Relaxed point defects in Bi2Sn2O7 (Cc)

Each is one defect in a periodic cell, named by the atoms that it adds and removes. Nearby atoms may have rearranged, and its site needn't be the most stable one. Unless it was free, the lattice is the bulk crystal's, which may come from another functional.

One O vacancy (Bi24O83Sn24, charge +1, atomic moments summing to 0.6 μB), loosely relaxed in r2SCAN:
131
Lattice="6.6002 11.3448 -0.0012 6.6002 -11.3448 -0.0012 -4.5139 0 -12.3813" pbc="T T T"
Bi 2.451 -3.816 -12.37
Sn 5.373 -1.859 -12.353
Sn -1.211 1.935 -12.352
Sn 5.38 5.7 -12.355
O 3.387 -5.962 -12.076
O 3.374 1.603 -12.085
O 3.378 9.18 -12.083
O 3.353 -9.139 -12.008
O 3.353 -1.558 -11.997
O 3.359 6.002 -11.999
O 5.979 0.03 -11.858
O -0.631 -3.755 -11.84
O -0.625 3.82 -11.841
O 5.765 -5.32 -10.462
O -0.852 -1.55 -10.451
O 5.745 2.226 -10.457
O 1.679 -7.395 -10.397
O 1.659 0.188 -10.419
O 1.685 7.744 -10.405
O 5.559 -2.247 -10.34
O -1.054 1.537 -10.334
O 5.552 5.299 -10.343
O 8.866 -0.023 -10.174
O 2.243 -3.822 -9.985
O 2.243 3.752 -9.986
Bi 6.478 0.297 -9.576
Bi -0.135 -3.482 -9.542
Bi -0.125 4.095 -9.548
Sn 6.532 -3.77 -9.341
Sn -0.076 0.007 -9.342
Sn 6.526 3.781 -9.341
Bi 3.462 -9.618 -9.148
Bi 2.924 -5.789 -9.08
Bi 3.455 -2.071 -9.132
Bi 2.924 1.765 -9.111
Bi 3.446 5.481 -9.115
Bi 2.932 9.329 -9.135
O 4.507 0.018 -8.465
O 4.463 7.627 -8.453
O 4.486 -7.588 -8.447
O 4.762 -3.708 -8.263
O 0.755 -1.589 -8.317
O -1.847 0.082 -8.265
O 7.354 2.186 -8.316
O 4.761 3.851 -8.255
O 0.755 5.979 -8.31
O 0.906 -6.152 -8.187
O 7.523 -2.358 -8.2
O 0.918 1.399 -8.18
O 2.956 -5.264 -6.768
O 3.015 -2.302 -6.821
O 9.591 -1.52 -6.772
O 9.606 1.474 -6.814
O 2.989 2.257 -6.765
O 2.984 5.223 -6.815
O 0.31 -3.801 -6.598
O 6.931 -0.027 -6.577
O 0.32 3.744 -6.594
Sn 1.066 -1.894 -6.304
Sn 7.651 1.892 -6.299
Sn 1.043 5.666 -6.29
Bi 4.722 -7.58 -6.193
Sn 4.344 -3.809 -6.211
Sn 7.641 -1.925 -6.172
Bi 4.711 0.022 -6.217
Sn 1.05 1.852 -6.159
Sn 4.342 3.756 -6.208
Sn 7.619 5.64 -6.164
Bi 4.707 7.637 -6.198
Sn 4.335 11.323 -6.218
O 5.63 -5.398 -5.885
O -0.948 -1.589 -5.885
O 5.639 2.176 -5.872
O 5.62 -2.225 -5.81
O -0.977 1.55 -5.79
O 5.603 5.348 -5.79
O 8.233 -3.815 -5.659
O 1.639 -0.036 -5.623
O 8.226 3.753 -5.65
O 7.984 -6.006 -4.255
O 1.441 -2.257 -4.283
O 8.005 1.545 -4.265
O 3.947 -3.961 -4.209
O 10.516 -0.205 -4.226
O 3.925 3.603 -4.211
O 7.81 -1.55 -4.147
O 1.204 2.274 -4.147
O 7.804 6.037 -4.148
O 4.578 -7.637 -3.73
O 4.305 0.017 -3.742
O 4.551 7.739 -3.728
Bi 8.699 -4.058 -3.369
Bi 2.117 -0.339 -3.358
Bi 8.709 3.466 -3.359
Sn 2.197 -3.803 -3.151
Sn 8.772 -0.014 -3.159
Sn 2.182 3.794 -3.149
Bi 5.735 -9.267 -2.902
Bi 5.203 -5.562 -2.905
Bi 5.681 -1.721 -2.937
Bi 5.147 2.007 -2.93
Bi 5.717 5.877 -2.941
Bi 5.176 9.62 -2.884
O 6.719 -3.788 -2.301
O 6.72 3.773 -2.309
O 7.02 -7.64 -2.055
O 3.002 -2.19 -2.122
O 7.001 -0.086 -2.082
O 9.616 1.572 -2.127
O 3.009 5.389 -2.126
O 7.034 7.497 -2.065
O 3.184 -5.204 -1.999
O 9.771 -1.418 -2.003
O 3.16 2.385 -1.99
O 5.243 -9.004 -0.621
O 5.246 -6.042 -0.572
O 5.256 -1.477 -0.635
O 5.233 1.512 -0.588
O 5.267 6.093 -0.631
O 5.223 9.054 -0.582
O 9.17 -3.753 -0.4
O 2.602 0.028 -0.377
O 9.17 3.806 -0.414
Sn 3.313 -1.896 -0.097
Sn 9.898 1.891 -0.108
Sn 3.314 5.681 -0.108
Sn 6.596 -7.534 -0.006
Bi 0.405 -0.013 -0.007
Sn 6.59 0.024 -0.031
Bi 6.96 3.763 -0.009
Sn 6.601 7.586 -0.021

One Bi vacancy (Bi23O84Sn24, charge -3), loosely relaxed in r2SCAN:
131
Lattice="6.6002 11.3448 -0.0012 6.6002 -11.3448 -0.0012 -4.5139 0 -12.3813" pbc="T T T"
Sn 2.099 -7.545 -12.37
Sn -1.207 -5.634 -12.362
Sn 5.366 -1.866 -12.352
O 3.384 -5.944 -12.067
O 3.373 1.602 -12.069
O 3.345 -1.57 -11.985
O 3.358 5.976 -12.021
O -0.583 3.788 -11.872
O 3.472 -8.941 -11.782
O -0.564 -3.749 -11.849
O 5.888 0.027 -11.821
O 3.474 8.948 -11.816
O 5.754 -5.331 -10.456
O 5.759 2.246 -10.458
O 1.663 -7.375 -10.381
O -0.85 -1.551 -10.414
O 1.665 0.164 -10.399
O -1.046 1.437 -10.397
O 1.615 7.705 -10.437
O 5.54 -2.259 -10.335
O 5.563 5.33 -10.34
O 2.255 -3.836 -9.991
O 8.745 -0.019 -10.034
O 2.261 3.756 -9.972
Bi -0.136 -3.527 -9.556
Bi 6.515 0.27 -9.613
Bi -0.143 4.076 -9.567
Bi 3.442 -9.644 -9.465
Bi 2.938 9.341 -9.523
Sn 6.507 -3.765 -9.316
Sn -0.067 -0.012 -9.286
Sn 6.52 3.792 -9.334
Bi 2.94 -5.789 -9.064
Bi 3.415 -2.054 -9.108
Bi 2.943 1.764 -9.108
Bi 3.435 5.509 -9.089
O 4.492 -7.557 -8.519
O 4.489 7.587 -8.516
O 4.447 -0.015 -8.425
O 4.736 -3.735 -8.258
O 0.822 -1.587 -8.289
O -1.86 0.086 -8.287
O 7.32 2.204 -8.302
O 4.76 3.883 -8.255
O 0.73 5.97 -8.305
O 0.885 -6.117 -8.188
O 7.529 -2.347 -8.24
O 0.922 1.443 -8.203
O 2.938 -5.254 -6.764
O 3.03 -2.315 -6.788
O 3 2.288 -6.782
O 2.964 5.22 -6.823
O 9.639 -1.57 -6.654
O 9.615 1.538 -6.731
O 0.312 -3.763 -6.552
O 6.932 -0.026 -6.578
O 0.319 3.734 -6.594
Sn 7.654 1.893 -6.3
Sn 1.016 5.651 -6.284
Bi 4.683 -7.715 -6.226
Sn 4.352 -3.822 -6.204
Sn 1.09 -1.856 -6.235
Sn 7.669 -1.925 -6.224
Bi 4.691 -0.001 -6.17
Sn 10.899 0.005 -6.246
Sn 4.351 3.769 -6.205
Sn 7.591 5.667 -6.166
Bi 4.649 7.798 -6.23
Sn 1.07 1.841 -6.15
O -0.941 -1.539 -5.925
O -0.968 1.553 -5.859
O 5.636 2.179 -5.869
O 5.628 -5.387 -5.848
O 5.64 -2.237 -5.824
O 5.607 5.328 -5.771
O 8.221 -3.825 -5.669
O 1.709 -0.011 -5.693
O 8.206 3.771 -5.655
O 7.996 -6.006 -4.256
O 3.925 -3.955 -4.206
O 1.395 -2.216 -4.215
O 7.82 -1.531 -4.165
O 10.56 -0.118 -4.214
O 7.975 1.556 -4.244
O 1.199 2.287 -4.155
O 3.925 3.632 -4.216
O 7.805 6.024 -4.147
O 4.477 7.586 -3.851
O 4.454 -7.527 -3.849
O 4.544 0.031 -3.741
Bi 8.731 -4.052 -3.386
Bi 8.725 3.5 -3.379
Sn 2.162 -3.793 -3.161
Sn 8.813 -0.001 -3.17
Sn 2.174 3.781 -3.157
Bi 5.172 -5.578 -2.967
Bi 2.11 -0.282 -2.999
Bi 5.658 5.848 -2.992
Bi 5.739 -1.7 -2.934
Bi 5.205 2.008 -2.923
Bi 5.701 -9.344 -2.82
Bi 5.251 9.599 -2.802
O 6.744 -3.823 -2.292
O 0.031 -0.004 -2.346
O 6.738 3.792 -2.277
O 7.046 -0.089 -2.064
O 9.617 1.591 -2.114
O 3.022 5.371 -2.128
O 6.995 7.496 -2.083
O 7.059 -7.679 -2.017
O 3.163 -5.208 -2.011
O 2.93 -2.245 -2.049
O 9.775 -1.387 -1.985
O 3.169 2.372 -2.028
O 5.217 -8.946 -0.617
O 5.257 -6.038 -0.571
O 5.267 -1.492 -0.612
O 2.733 0.01 -0.642
O 5.264 1.531 -0.593
O 5.269 6.053 -0.63
O 5.176 8.962 -0.597
O 9.171 -3.765 -0.403
O 9.176 3.811 -0.392
Sn 3.27 -1.855 -0.053
Sn 9.902 1.895 -0.095
Sn 3.314 5.659 -0.103
Bi 6.946 -3.83 -0.014
Sn 6.591 0.018 -0.019
Sn 3.263 1.873 -0.025
Bi 6.95 3.776 -0.012
Sn 6.601 7.57 -0.045

One Bi vacancy (Bi23O84Sn24, charge -2, atomic moments summing to 0.9 μB), loosely relaxed in r2SCAN:
131
Lattice="6.6002 11.3448 -0.0012 6.6002 -11.3448 -0.0012 -4.5139 0 -12.3813" pbc="T T T"
Sn 2.098 -7.539 -12.366
Sn -1.204 -5.635 -12.36
Bi 2.433 -3.847 -12.381
Bi 2.438 3.785 -12.381
Sn 5.349 -1.866 -12.33
O 3.387 -5.943 -12.061
O 3.373 1.602 -12.071
O 3.336 -1.567 -11.969
O 3.359 5.97 -12.02
O -0.57 -3.745 -11.853
O -0.585 3.788 -11.874
O 3.468 -8.944 -11.788
O 5.898 0.025 -11.827
O 3.472 8.952 -11.828
O 5.762 -5.331 -10.46
O 5.763 2.246 -10.459
O 1.667 -7.378 -10.377
O -0.852 -1.55 -10.417
O 1.657 0.178 -10.401
O -1.053 1.436 -10.401
O 1.608 7.718 -10.449
O 5.538 -2.257 -10.324
O 5.561 5.329 -10.339
O 2.256 -3.841 -10.022
O 8.746 -0.016 -10.048
O 2.271 3.773 -9.986
Bi -0.131 -3.518 -9.559
Bi 6.525 0.277 -9.613
Bi -0.142 4.079 -9.572
Bi 3.441 -9.638 -9.49
Bi 2.937 9.349 -9.539
Sn 6.51 -3.767 -9.313
Sn -0.073 -0.011 -9.286
Sn 6.52 3.793 -9.334
Bi 2.939 -5.791 -9.056
Bi 3.422 -2.055 -9.114
Bi 2.937 1.756 -9.111
Bi 3.437 5.503 -9.076
O 4.495 -7.557 -8.506
O 4.504 7.614 -8.477
O 4.436 -0.011 -8.422
O 4.735 -3.742 -8.261
O 0.828 -1.591 -8.301
O -1.867 0.089 -8.29
O 7.321 2.204 -8.3
O 0.732 5.965 -8.309
O 0.883 -6.119 -8.187
O 7.536 -2.349 -8.241
O 0.925 1.431 -8.193
O 4.762 3.886 -8.249
O 2.927 -5.247 -6.762
O 3.039 -2.311 -6.794
O 3.005 2.276 -6.775
O 2.955 5.206 -6.82
O 9.621 1.538 -6.697
O 0.31 -3.762 -6.558
O 9.649 -1.581 -6.638
O 6.938 -0.027 -6.58
O 0.315 3.724 -6.602
Sn 7.654 1.896 -6.299
Sn 1.006 5.643 -6.287
Bi 4.652 7.835 -6.254
Bi 4.681 -7.732 -6.244
Sn 4.354 -3.825 -6.206
Sn 1.101 -1.86 -6.248
Sn 7.666 -1.929 -6.225
Bi 4.694 0.002 -6.182
Sn 10.906 0.002 -6.249
Sn 4.351 3.765 -6.2
Sn 7.582 5.667 -6.167
Sn 1.074 1.837 -6.143
O -0.929 -1.532 -5.951
O 5.637 2.174 -5.862
O 5.619 -5.399 -5.845
O 5.638 -2.237 -5.825
O -0.968 1.547 -5.847
O 8.202 -3.832 -5.669
O 1.711 -0.016 -5.669
O 5.604 5.324 -5.747
O 8.208 3.774 -5.647
O 7.972 -6.01 -4.253
O 3.931 -3.966 -4.206
O 1.424 -2.226 -4.227
O 7.822 -1.535 -4.164
O 10.575 -0.169 -4.193
O 7.976 1.559 -4.239
O 3.918 3.625 -4.213
O 1.186 2.292 -4.148
O 7.798 6.024 -4.139
O 4.49 -7.58 -3.798
O 4.602 7.773 -3.783
O 4.486 0.019 -3.708
Bi 8.689 -4.063 -3.388
Bi 8.716 3.501 -3.379
Sn 2.176 -3.801 -3.16
Sn 8.801 -0.001 -3.172
Sn 2.17 3.785 -3.155
Bi 2.132 -0.328 -3.053
Bi 5.179 -5.576 -2.969
Bi 5.704 5.851 -2.986
Bi 5.733 -1.699 -2.927
Bi 5.184 2.015 -2.924
Bi 5.684 -9.295 -2.828
Bi 5.183 9.611 -2.763
O -0.008 -0.147 -2.397
O 6.776 -3.841 -2.333
O 6.715 3.854 -2.307
O 2.954 -2.244 -2.066
O 7.041 -0.089 -2.066
O 9.628 1.584 -2.121
O 3.004 5.384 -2.131
O 7.013 7.502 -2.078
O 7.05 -7.663 -2.017
O 3.167 -5.219 -2.013
O 9.75 -1.394 -1.972
O 3.17 2.386 -2.025
O 2.731 0.011 -0.655
O 5.209 -8.928 -0.624
O 5.266 -6.021 -0.566
O 5.269 -1.491 -0.617
O 5.265 1.535 -0.599
O 5.279 6.049 -0.64
O 5.161 8.951 -0.612
O 9.169 -3.764 -0.393
O 9.173 3.809 -0.401
Sn 3.271 -1.85 -0.058
Sn 9.9 1.893 -0.094
Sn 3.319 5.66 -0.108
Sn 6.587 0.022 -0.019
Sn 3.264 1.871 -0.03
Sn 6.609 7.564 -0.047

One Sn vacancy (Bi24O84Sn23, charge -4), loosely relaxed in r2SCAN:
131
Lattice="6.6002 11.3448 -0.0012 6.6002 -11.3448 -0.0012 -4.5139 0 -12.3813" pbc="T T T"
Bi 2.433 -3.736 -12.35
Sn 5.377 -1.849 -12.358
Bi -4.185 -0.095 -12.371
Sn -1.201 -5.634 -12.349
O 3.399 1.609 -12.117
O 3.382 6.006 -12.064
O 3.366 9.135 -12.066
O 3.343 -9.133 -11.973
O 3.352 -5.942 -11.994
O 3.35 -1.551 -12.023
O -0.593 -3.733 -11.871
O 5.998 0.019 -11.872
O -0.706 3.806 -11.852
O 5.841 2.213 -10.494
O 1.645 -7.409 -10.379
O 5.66 -5.341 -10.422
O -0.875 -1.537 -10.435
O 1.698 0.078 -10.403
O -1.086 1.499 -10.362
O 1.631 7.735 -10.449
O 5.534 -2.26 -10.344
O 5.679 5.423 -10.347
O 2.112 3.822 -10.109
O 2.329 -3.79 -9.97
O 8.907 -0.073 -9.971
Bi -0.14 4.047 -9.576
Bi -0.124 -3.48 -9.527
Bi 6.485 0.322 -9.467
Sn 6.499 -3.793 -9.362
Sn -0.031 0.033 -9.353
Sn 6.452 3.803 -9.329
Bi 3.417 5.505 -9.151
Bi 3.495 -9.666 -9.128
Bi 2.918 -5.838 -9.12
Bi 3.428 -2.036 -9.074
Bi 2.925 9.29 -9.099
Bi 3.061 1.926 -8.996
O 4.446 -7.558 -8.452
O 4.499 0.139 -8.549
O 4.569 3.756 -8.545
O 4.539 7.565 -8.536
O 0.778 -1.543 -8.297
O 0.66 5.93 -8.335
O 0.884 -6.177 -8.159
O 4.773 -3.668 -8.227
O 7.521 -2.448 -8.183
O -1.807 0.083 -8.243
O 0.839 1.529 -8.239
O 7.205 2.214 -8.233
O 3.044 5.676 -6.964
O 3.009 -5.313 -6.751
O 2.969 -2.353 -6.806
O 9.544 -1.474 -6.798
O 6.913 -0.046 -6.774
O 9.585 1.454 -6.809
O 3.026 1.97 -6.788
O 0.342 -3.807 -6.737
O 0.418 3.778 -6.573
Sn 1.004 -1.925 -6.282
Sn 1.121 5.724 -6.319
Bi 4.798 -7.526 -6.186
Sn 1.05 -5.666 -6.159
Sn 4.356 -3.797 -6.187
Sn 7.592 -1.889 -6.18
Bi 4.567 0.258 -6.185
Sn 1.074 1.83 -6.195
Sn 7.618 1.837 -6.243
Bi 4.581 7.356 -6.236
Sn 4.349 11.306 -6.199
O 5.687 -5.375 -5.869
O -0.959 -1.579 -5.824
O -0.963 1.577 -5.811
O 5.629 -2.271 -5.707
O 8.16 3.744 -5.653
O 8.193 -3.753 -5.586
O 1.582 -0.072 -5.612
O 5.718 1.949 -5.468
O 5.691 5.565 -5.543
O 8.116 -6.02 -4.3
O 1.41 -2.287 -4.272
O 8.159 1.55 -4.256
O 3.921 -3.973 -4.191
O 7.775 -1.413 -4.182
O 10.559 -0.197 -4.2
O 1.302 2.267 -4.187
O 7.936 5.96 -4.131
O 4.314 0.007 -3.854
O 4.582 -7.523 -3.814
O 4.164 3.831 -3.85
O 4.332 7.493 -3.827
Bi 8.748 3.537 -3.43
Bi 8.708 -4.079 -3.324
Bi 2.095 -0.31 -3.348
Bi 5.582 5.623 -3.281
Sn 2.156 -3.803 -3.105
Sn 8.829 -0.002 -3.114
Bi 5.216 2.064 -3.131
Sn 2.251 3.769 -3.132
Bi 5.71 -1.669 -2.998
Bi 5.215 9.476 -2.952
Bi 5.721 -9.273 -2.91
Bi 5.202 -5.512 -2.91
O 6.788 3.699 -2.413
O 0.022 -0.086 -2.25
O 6.63 -3.719 -2.248
O 7.057 -7.641 -2.064
O 3.01 -2.205 -2.108
O 7.044 -0.076 -2.054
O 9.712 1.567 -2.11
O 6.98 7.565 -2.104
O 3.197 -5.203 -1.987
O 9.769 -1.472 -2.019
O 3.098 2.241 -2.025
O 2.87 5.425 -2.047
O 5.274 -9.005 -0.64
O 5.25 -6.066 -0.584
O 5.232 -1.426 -0.63
O 5.223 9.06 -0.582
O 5.254 1.574 -0.453
O 5.234 6.036 -0.529
O 9.149 -3.739 -0.371
O 2.537 0.003 -0.391
O 9.201 3.805 -0.345
Sn 3.301 -1.887 -0.091
Sn 9.927 1.882 -0.103
Bi 6.936 3.739 -0.061
Sn 3.288 5.692 -0.07
Sn 6.567 7.534 -0.084
Sn 6.615 -7.536 -0.005
Sn 6.573 0.054 -0.013
Sn 3.281 1.908 -0.014

One Sn vacancy (Bi24O84Sn23, charge -3, atomic moments summing to 0.9 μB), loosely relaxed in r2SCAN:
131
Lattice="6.6002 11.3448 -0.0012 6.6002 -11.3448 -0.0012 -4.5139 0 -12.3813" pbc="T T T"
Bi 2.437 -3.731 -12.352
Sn 5.376 -1.847 -12.352
Bi -4.182 -0.103 -12.375
Sn -1.201 -5.635 -12.348
O 3.404 1.614 -12.111
O 3.381 6.004 -12.061
O 3.369 9.141 -12.065
O 3.344 -9.129 -11.967
O 3.35 -5.94 -11.992
O 3.348 -1.548 -12.017
O -0.598 -3.733 -11.865
O 5.997 0.021 -11.864
O -0.704 3.807 -11.847
O 5.853 2.209 -10.497
O 1.643 -7.411 -10.374
O 5.654 -5.338 -10.417
O -0.857 -1.532 -10.442
O 1.715 0.126 -10.393
O -1.074 1.504 -10.359
O 1.636 7.738 -10.438
O 5.53 -2.255 -10.335
O 5.667 5.412 -10.342
O 2.136 3.763 -10.099
O 2.328 -3.775 -9.963
O 8.859 -0.057 -9.969
Bi -0.148 4.054 -9.576
Bi -0.134 -3.48 -9.538
Bi 6.503 0.325 -9.483
Sn 6.499 -3.791 -9.359
Sn -0.023 0.035 -9.351
Sn 6.451 3.797 -9.327
Bi 3.418 5.499 -9.154
Bi 3.501 -9.662 -9.136
Bi 2.911 -5.84 -9.12
Bi 3.416 -2.062 -9.069
Bi 2.912 9.301 -9.104
Bi 3.045 1.922 -8.995
O 4.519 7.55 -8.565
O 4.452 -7.559 -8.463
O 4.47 0.218 -8.493
O 4.558 3.729 -8.549
O 0.786 -1.547 -8.306
O 0.656 5.931 -8.332
O 0.878 -6.187 -8.152
O 4.767 -3.67 -8.225
O 7.517 -2.438 -8.184
O -1.801 0.086 -8.248
O 0.863 1.52 -8.226
O 7.213 2.205 -8.236
O 3.045 5.677 -6.969
O 3.008 -5.313 -6.75
O 2.967 -2.351 -6.802
O 9.537 -1.465 -6.801
O 6.909 -0.041 -6.766
O 9.595 1.46 -6.818
O 3.047 1.914 -6.779
O 0.338 -3.815 -6.741
O 0.428 3.772 -6.577
Sn 0.996 -1.932 -6.288
Sn 1.12 5.722 -6.32
Bi 4.802 -7.528 -6.191
Sn 1.052 -5.666 -6.157
Sn 4.354 -3.798 -6.184
Sn 7.594 -1.891 -6.179
Bi 4.608 0.259 -6.176
Sn 1.072 1.825 -6.183
Sn 7.637 1.842 -6.246
Bi 4.582 7.362 -6.239
Sn 4.352 11.306 -6.201
O 5.687 -5.375 -5.865
O -0.965 -1.585 -5.842
O -0.964 1.581 -5.812
O 5.612 -2.238 -5.729
O 8.178 -3.754 -5.585
O 1.56 -0.08 -5.608
O 8.173 3.745 -5.65
O 5.731 1.942 -5.453
O 5.691 5.565 -5.536
O 8.123 -6.025 -4.307
O 1.405 -2.289 -4.274
O 8.191 1.546 -4.269
O 3.929 -3.969 -4.189
O 7.775 -1.423 -4.179
O 10.569 -0.206 -4.202
O 1.312 2.263 -4.183
O 7.939 5.958 -4.127
O 4.312 0.04 -3.967
O 4.558 -7.525 -3.819
O 4.17 3.826 -3.838
O 4.316 7.48 -3.839
Bi 2.072 -0.315 -3.361
Bi 8.757 3.53 -3.427
Bi 8.711 -4.084 -3.328
Bi 5.588 5.63 -3.281
Sn 2.161 -3.801 -3.105
Sn 8.839 -0.009 -3.12
Bi 5.197 2.061 -3.098
Sn 2.242 3.773 -3.127
Bi 5.731 -1.679 -2.985
Bi 5.705 -9.267 -2.905
Bi 5.195 -5.513 -2.909
Bi 5.213 9.473 -2.947
O 6.759 3.636 -2.421
O 6.603 -3.683 -2.253
O 0.024 -0.097 -2.265
O 7.047 -7.639 -2.066
O 3.016 -2.198 -2.113
O 7.055 -0.075 -2.052
O 9.717 1.563 -2.113
O 6.986 7.574 -2.098
O 3.199 -5.198 -1.983
O 9.77 -1.473 -2.014
O 3.098 2.25 -2.021
O 2.859 5.424 -2.044
O 5.275 -9.006 -0.645
O 5.25 -6.063 -0.581
O 5.24 -1.421 -0.627
O 5.227 9.07 -0.574
O 5.252 1.571 -0.472
O 5.233 6.043 -0.514
O 9.149 -3.736 -0.369
O 2.54 0.006 -0.387
O 9.2 3.806 -0.361
Sn 3.306 -1.884 -0.096
Sn 9.93 1.884 -0.106
Bi 6.944 3.742 -0.054
Sn 3.288 5.693 -0.07
Sn 6.566 7.536 -0.076
Sn 6.615 -7.534 -0.003
Sn 6.581 0.06 -0.009
Sn 3.279 1.911 -0.009

One interstitial O atom (Bi24O85Sn24, charge -2), loosely relaxed in r2SCAN:
133
Lattice="6.6002 11.3448 -0.0012 6.6002 -11.3448 -0.0012 -4.5139 0 -12.3813" pbc="T T T"
Sn -1.218 -5.634 -12.372
Sn 5.4 -1.87 -12.37
Sn 2.08 0.018 -12.361
Sn -1.233 1.899 -12.328
O 3.374 -5.982 -12.088
O 3.384 9.162 -12.069
O 3.349 -9.129 -11.991
O 3.369 -1.571 -12.011
O 3.375 1.609 -12.05
O 3.361 6.008 -12.023
O -0.619 -3.751 -11.868
O 5.949 0.033 -11.849
O -0.615 3.786 -11.849
O 1.658 -7.382 -10.424
O 5.715 -5.343 -10.442
O 5.614 -2.23 -10.354
O -0.805 -1.536 -10.424
O 1.68 0.167 -10.356
O 5.727 2.225 -10.443
O 5.53 5.288 -10.365
O 1.691 7.65 -10.392
O -1.057 1.515 -10.308
O 8.717 -0.026 -10.07
O 2.279 -3.88 -9.999
O 2.315 3.841 -10.03
Bi -0.108 -3.491 -9.55
Bi 6.416 0.236 -9.566
Bi -0.117 4 -9.516
Sn 6.527 -3.787 -9.352
Sn 6.52 3.784 -9.349
Bi 3.363 -9.633 -9.19
Sn -0.064 0.022 -9.183
Bi 2.98 1.838 -9.172
Bi 2.953 -5.809 -9.112
Bi 3.358 -2.07 -9.072
Bi 3.442 5.548 -9.132
Bi 2.967 9.408 -9.062
O 4.518 -7.625 -8.469
O 4.512 7.682 -8.454
O 0.939 -1.75 -8.448
O -2.089 -0.042 -8.432
O 4.41 -0.005 -8.44
O 0.928 1.77 -8.403
O 4.76 -3.716 -8.255
O 7.371 2.199 -8.323
O 4.758 3.876 -8.263
O 0.752 5.965 -8.296
O 0.911 -6.14 -8.205
O 7.509 -2.369 -8.187
O -0.069 0.006 -7.002
O 2.969 -5.263 -6.782
O 2.98 -2.301 -6.802
O 9.601 -1.502 -6.757
O 9.644 1.472 -6.835
O 2.975 2.241 -6.794
O 2.986 5.225 -6.811
O 0.309 -3.768 -6.594
O 6.936 -0.025 -6.61
O 0.296 3.737 -6.565
Sn 0.985 -1.757 -6.304
Sn -2.125 -0.018 -6.261
Sn 7.674 1.876 -6.312
Sn 1.037 5.655 -6.287
Bi 4.681 -7.532 -6.174
Sn 4.339 -3.786 -6.217
Sn 7.635 -1.918 -6.172
Bi 4.658 0.05 -6.192
Sn 0.972 1.743 -6.245
Sn 4.326 3.735 -6.224
Sn 7.631 5.664 -6.185
Bi 4.695 7.534 -6.17
O 5.65 2.184 -5.894
O 5.641 -5.358 -5.84
O 5.615 -2.218 -5.783
O 5.62 5.317 -5.806
O 8.229 3.759 -5.671
O 5.501 -9.607 -5.551
O 8.225 -3.816 -5.645
O 1.966 -0.009 -5.558
O 5.545 9.574 -5.59
O 8.02 -6.03 -4.264
O 1.394 -2.192 -4.251
O 8.016 1.545 -4.277
O 3.906 -3.948 -4.224
O 7.811 -1.513 -4.153
O 10.536 -0.157 -4.235
O 1.19 2.238 -4.182
O 3.918 3.574 -4.224
O 7.796 6.062 -4.168
O 4.476 -7.481 -3.78
O 4.535 0.043 -3.754
O 4.468 7.543 -3.773
Bi 8.734 -4.103 -3.354
Bi 8.72 3.482 -3.372
Bi 2.169 -0.284 -3.319
Sn 2.167 -3.764 -3.156
Sn 2.178 3.749 -3.155
Bi 5.726 -9.285 -3.059
Sn 8.792 -0.004 -3.149
Bi 5.184 9.603 -3.059
Bi 5.168 -5.528 -2.934
Bi 5.729 -1.704 -2.926
Bi 5.191 2.009 -2.884
Bi 5.704 5.848 -2.923
O 0.102 -0.016 -2.352
O 6.757 -3.788 -2.264
O 6.757 3.77 -2.279
O 7.016 -7.645 -2.085
O 3.025 -2.212 -2.095
O 9.578 1.599 -2.115
O 3.011 5.338 -2.108
O 7.013 7.477 -2.06
O 3.152 -5.197 -2.017
O 9.776 -1.42 -2.015
O 7.027 -0.068 -2.048
O 3.161 2.343 -1.99
O 5.251 -9.049 -0.592
O 5.228 -6.063 -0.596
O 5.262 -1.459 -0.61
O 5.221 1.483 -0.561
O 5.252 6.09 -0.619
O 5.266 9.103 -0.538
O 9.189 -3.771 -0.402
O 2.558 0.015 -0.387
O 9.173 3.813 -0.412
Sn 3.317 -1.878 -0.068
Sn 9.908 1.903 -0.101
Sn 3.307 5.65 -0.08
Sn 6.578 -7.559 -0.043
Bi 6.981 -3.812 -0.001
Bi 0.311 -0.063 -0.04
Bi 6.969 3.798 -0.003
Sn 6.58 7.596 -0.006
